Relaxed point defects in NiPd3Sc4 (Im-3m)

Each is one defect in a periodic cell, named by the atoms that it adds and removes. Nearby atoms may have rearranged, and its site needn't be the most stable one. Unless it was free, the lattice is the bulk crystal's, which may come from another functional.

One Ni vacancy (Ni7Pd24Sc32), relaxed in r2SCAN:
63
Lattice="6.5243 6.5243 -6.5243 6.5243 6.5243 6.5243 6.5243 -6.5243 6.5243" pbc="T T T"
Sc 4.879 4.879 -4.879
Ni 3.262 3.262 -3.262
Pd 6.524 3.279 -3.279
Pd 6.524 6.524 -3.205
Sc 1.645 1.645 -1.645
Sc 4.896 1.636 -1.636
Sc 8.153 1.636 -1.636
Sc 4.889 4.889 -1.628
Sc 8.16 4.889 -1.628
Sc 8.16 8.16 -1.628
Pd 3.319 0 0
Ni 6.524 0 0
Pd 9.729 0 0
Pd 3.245 3.245 0
Pd 9.803 3.245 0
Pd 6.524 3.262 0
Ni 6.524 6.524 0
Pd 9.787 6.524 0
Pd 9.803 9.803 0
Sc 1.645 -1.645 1.645
Sc 4.896 -1.636 1.636
Sc 8.153 -1.636 1.636
Sc 1.645 1.645 1.645
Sc 4.896 1.636 1.636
Sc 8.153 1.636 1.636
Sc 11.404 1.645 1.645
Sc 4.889 4.889 1.628
Sc 8.16 4.889 1.628
Sc 11.413 4.896 1.636
Sc 8.16 8.16 1.628
Sc 11.413 8.153 1.636
Pd 3.245 0 3.245
Pd 9.803 0 3.245
Pd 13.049 3.245 3.245
Pd 6.524 6.524 3.205
Ni 3.262 -3.262 3.262
Pd 6.524 -3.279 3.279
Pd 6.524 0 3.262
Ni 3.262 3.262 3.262
Pd 6.524 3.279 3.279
Ni 9.787 3.262 3.262
Pd 9.77 6.524 3.279
Pd 13.049 6.524 3.262
Sc 4.879 -4.879 4.879
Sc 4.889 -1.628 4.889
Sc 8.16 -1.628 4.889
Sc 4.889 1.628 4.889
Sc 8.16 1.628 4.889
Sc 11.413 1.636 4.896
Sc 4.879 4.879 4.879
Sc 8.169 4.879 4.879
Sc 11.421 4.889 4.889
Sc 14.677 4.889 4.889
Pd 6.524 -3.205 6.524
Ni 6.524 0 6.524
Pd 9.787 0 6.524
Pd 6.524 3.205 6.524
Pd 9.77 3.279 6.524
Pd 13.049 3.262 6.524
Sc 8.16 -1.628 8.16
Sc 8.16 1.628 8.16
Sc 11.413 1.636 8.153
Pd 9.803 0 9.803
